Relaxed structures from a DFT study of Mo at the (10-12)[1-210] symmetric tilt grain boundary in hcp Ru

They can include metastable forms and reference structures, such as a clean host or a free molecule. Learned potentials proposed many of the starting structures, and made any amorphous part.

A slab (MoRu127), relaxed in r2SCAN with the first 24 atoms held:
128
Lattice="5.4082 6.3328 0 -5.4082 6.3328 0 0 0 37.48" pbc="T T F"
Ru -1.355 2.979 18.369
Ru 1.349 2.979 18.369
Ru -1.355 9.312 18.369
Ru 1.349 9.312 18.369
Ru -4.059 5.704 19.002
Ru -1.355 5.704 19.002
Ru 1.349 5.704 19.002
Ru 4.053 5.704 19.002
Ru -0.003 1.263 20.306
Ru -2.707 3.853 20.322
Ru -0.003 3.853 20.322
Ru 2.701 3.853 20.322
Ru -2.707 7.596 20.306
Ru -0.003 7.596 20.306
Ru 2.701 7.596 20.306
Ru -0.003 10.186 20.322
Ru -4.059 5.711 21.623
Ru -1.355 5.711 21.623
Ru 1.349 5.712 21.623
Ru 4.053 5.711 21.623
Ru -1.355 2.977 22.276
Ru 1.349 2.977 22.276
Ru -1.355 9.31 22.276
Ru 1.349 9.31 22.276
Ru -4.063 6.773 6.484
Ru -1.354 6.774 6.484
Ru 1.351 6.789 6.465
Ru 4.047 6.789 6.464
Ru 0.009 2.451 7.443
Ru -2.707 8.756 7.449
Ru -0.013 8.784 7.443
Ru 2.702 8.751 7.435
Ru -2.706 5.081 7.903
Ru -0.012 5.083 7.918
Mo 2.704 5.07 7.85
Ru 0.008 11.415 7.917
Ru -4.061 7.072 8.949
Ru -1.352 7.072 8.95
Ru 1.35 7.074 8.945
Ru 4.053 7.074 8.945
Ru -1.354 3.346 9.514
Ru 1.335 3.327 9.514
Ru -1.34 9.66 9.514
Ru 1.349 9.678 9.514
Ru -2.707 5.326 10.536
Ru 0.001 5.331 10.538
Ru 2.701 5.324 10.523
Ru -0.007 11.664 10.538
Ru -0.003 1.597 11.081
Ru -2.706 7.93 11.074
Ru -0.002 7.93 11.082
Ru 2.702 7.926 11.067
Ru -1.355 3.614 12.136
Ru 1.352 3.618 12.14
Ru 1.349 9.947 12.137
Ru -1.357 9.951 12.14
Ru -4.059 6.196 12.643
Ru -1.355 6.196 12.643
Ru 1.346 6.204 12.647
Ru 4.057 6.204 12.646
Ru -0.003 1.873 13.698
Ru -2.707 8.207 13.698
Ru -0.003 8.206 13.698
Ru 2.701 8.204 13.696
Ru -2.707 4.462 14.226
Ru -0.003 4.468 14.233
Ru 2.701 4.468 14.234
Ru -0.002 10.801 14.233
Ru -4.058 6.485 15.287
Ru -1.357 6.485 15.287
Ru 1.348 6.485 15.286
Ru 4.054 6.484 15.286
Ru -1.355 2.74 15.785
Ru 1.349 2.742 15.786
Ru -1.355 9.074 15.786
Ru 1.349 9.073 15.784
Ru -2.706 4.731 16.86
Ru -0.003 4.731 16.862
Ru 2.702 4.73 16.862
Ru -0.002 11.063 16.862
Ru -0.004 0.981 17.398
Ru -2.707 7.314 17.398
Ru -0.002 7.314 17.398
Ru 2.701 7.313 17.397
Ru -0.003 0.98 23.233
Ru -2.707 7.313 23.233
Ru -0.003 7.313 23.233
Ru 2.701 7.313 23.233
Ru -2.706 4.73 23.767
Ru -0.002 4.73 23.767
Ru 2.702 4.73 23.767
Ru -0.002 11.063 23.767
Ru -1.355 2.742 24.861
Ru 1.349 2.742 24.861
Ru -1.355 9.075 24.861
Ru 1.35 9.075 24.861
Ru -4.058 6.49 25.332
Ru -1.354 6.49 25.332
Ru 1.35 6.49 25.332
Ru 4.054 6.49 25.332
Ru -2.707 4.472 26.398
Ru -0.003 4.472 26.398
Ru 2.702 4.472 26.398
Ru -0.003 10.805 26.398
Ru -0.002 1.861 26.945
Ru -2.706 8.193 26.945
Ru -0.002 8.193 26.945
Ru 2.702 8.193 26.945
Ru -4.058 6.204 27.971
Ru -1.353 6.204 27.971
Ru 1.351 6.204 27.971
Ru 4.055 6.204 27.971
Ru -1.355 3.608 28.528
Ru 1.349 3.608 28.528
Ru -1.355 9.941 28.528
Ru 1.349 9.94 28.528
Ru -0.002 1.621 29.579
Ru -2.706 7.954 29.579
Ru -0.002 7.954 29.579
Ru 2.702 7.954 29.579
Ru -2.705 5.313 30.034
Ru -0.001 5.313 30.034
Ru 2.703 5.313 30.034
Ru -0.001 11.645 30.034
Ru -1.354 3.325 30.988
Ru 1.35 3.325 30.988
Ru -1.354 9.657 30.988
Ru 1.35 9.657 30.989

A slab (MoRu127), relaxed in r2SCAN with the first 24 atoms held:
128
Lattice="5.4082 6.3328 0 -5.4082 6.3328 0 0 0 37.48" pbc="T T F"
Ru -1.355 2.979 18.369
Ru 1.349 2.979 18.369
Ru -1.355 9.312 18.369
Ru 1.349 9.312 18.369
Ru -4.059 5.704 19.002
Ru -1.355 5.704 19.002
Ru 1.349 5.704 19.002
Ru 4.053 5.704 19.002
Ru -0.003 1.263 20.306
Ru -2.707 3.853 20.322
Ru -0.003 3.853 20.322
Ru 2.701 3.853 20.322
Ru -2.707 7.596 20.306
Ru -0.003 7.596 20.306
Ru 2.701 7.596 20.306
Ru -0.003 10.186 20.322
Ru -4.059 5.711 21.623
Ru -1.355 5.711 21.623
Ru 1.349 5.712 21.623
Ru 4.053 5.711 21.623
Ru -1.355 2.977 22.276
Ru 1.349 2.977 22.276
Ru -1.355 9.31 22.276
Ru 1.349 9.31 22.276
Ru -4.063 6.792 6.49
Ru -1.359 6.792 6.49
Ru 1.345 6.792 6.49
Ru 4.05 6.792 6.49
Ru -0.005 2.446 7.445
Ru -2.709 8.778 7.445
Ru -0.005 8.778 7.445
Ru 2.699 8.778 7.445
Ru -2.71 5.092 7.914
Ru -0.006 5.093 7.914
Ru 2.699 5.092 7.914
Ru -0.005 11.425 7.914
Ru -4.062 7.078 8.95
Ru -1.358 7.078 8.95
Ru 1.346 7.078 8.95
Ru 4.051 7.078 8.95
Ru -1.357 3.341 9.514
Ru 1.347 3.341 9.514
Ru -1.357 9.674 9.514
Ru 1.347 9.674 9.514
Ru -2.709 5.335 10.545
Ru -0.005 5.335 10.545
Ru 2.699 5.335 10.545
Ru -0.005 11.668 10.545
Ru -0.005 1.604 11.074
Ru -2.709 7.937 11.074
Ru -0.005 7.937 11.074
Ru 2.699 7.937 11.074
Ru -1.357 3.62 12.14
Ru 1.347 3.62 12.14
Ru -1.357 9.953 12.14
Ru 1.347 9.953 12.14
Ru -4.061 6.202 12.645
Ru -1.357 6.202 12.645
Ru 1.347 6.202 12.645
Ru 4.051 6.202 12.645
Ru -0.005 1.877 13.7
Ru -2.709 8.21 13.7
Ru -0.005 8.21 13.7
Ru 2.699 8.21 13.699
Ru -2.709 4.472 14.235
Ru -0.004 4.472 14.235
Ru 2.7 4.472 14.234
Ru -0.004 10.805 14.235
Ru -4.061 6.487 15.286
Ru -1.356 6.487 15.286
Ru 1.348 6.487 15.286
Ru 4.052 6.487 15.286
Ru -1.356 2.742 15.786
Ru 1.348 2.742 15.786
Ru -1.356 9.075 15.786
Ru 1.348 9.075 15.786
Ru -2.707 4.732 16.863
Ru -0.003 4.732 16.862
Ru 2.701 4.732 16.862
Ru -0.003 11.064 16.862
Ru -0.004 0.982 17.398
Ru -2.708 7.315 17.398
Ru -0.004 7.315 17.398
Ru 2.701 7.315 17.398
Ru -0.003 0.981 23.23
Ru -2.707 7.311 23.235
Ru -0.004 7.314 23.23
Ru 2.701 7.31 23.238
Ru -2.707 4.727 23.768
Ru -0.003 4.729 23.767
Ru 2.702 4.726 23.765
Ru -0.003 11.062 23.768
Ru -1.356 2.74 24.861
Ru 1.349 2.741 24.859
Ru -1.355 9.074 24.858
Ru 1.35 9.073 24.861
Ru -4.06 6.489 25.33
Ru -1.353 6.489 25.33
Ru 1.351 6.494 25.334
Ru 4.052 6.494 25.334
Ru -2.707 4.473 26.396
Ru 0 4.472 26.396
Ru 2.702 4.475 26.4
Ru -0.006 10.805 26.396
Ru -0.007 1.862 26.942
Ru -2.707 8.198 26.945
Ru 0.001 8.195 26.942
Ru 2.701 8.185 26.951
Ru -4.058 6.207 27.965
Ru -1.354 6.207 27.964
Ru 1.353 6.189 27.98
Ru 4.052 6.189 27.98
Ru -1.351 3.612 28.518
Ru 1.357 3.594 28.526
Ru -1.363 9.926 28.527
Ru 1.345 9.944 28.518
Ru -0.01 1.612 29.577
Ru 0.007 7.944 29.578
Ru -2.706 7.96 29.583
Ru 2.703 7.968 29.595
Ru -2.706 5.314 30.031
Ru -0.034 5.318 30.032
Ru 0.029 11.65 30.032
Mo 2.702 5.351 30.067
Ru -1.354 3.33 30.987
Ru 1.359 3.336 31.003
Ru -1.364 9.668 31.003
Ru 1.35 9.663 30.986
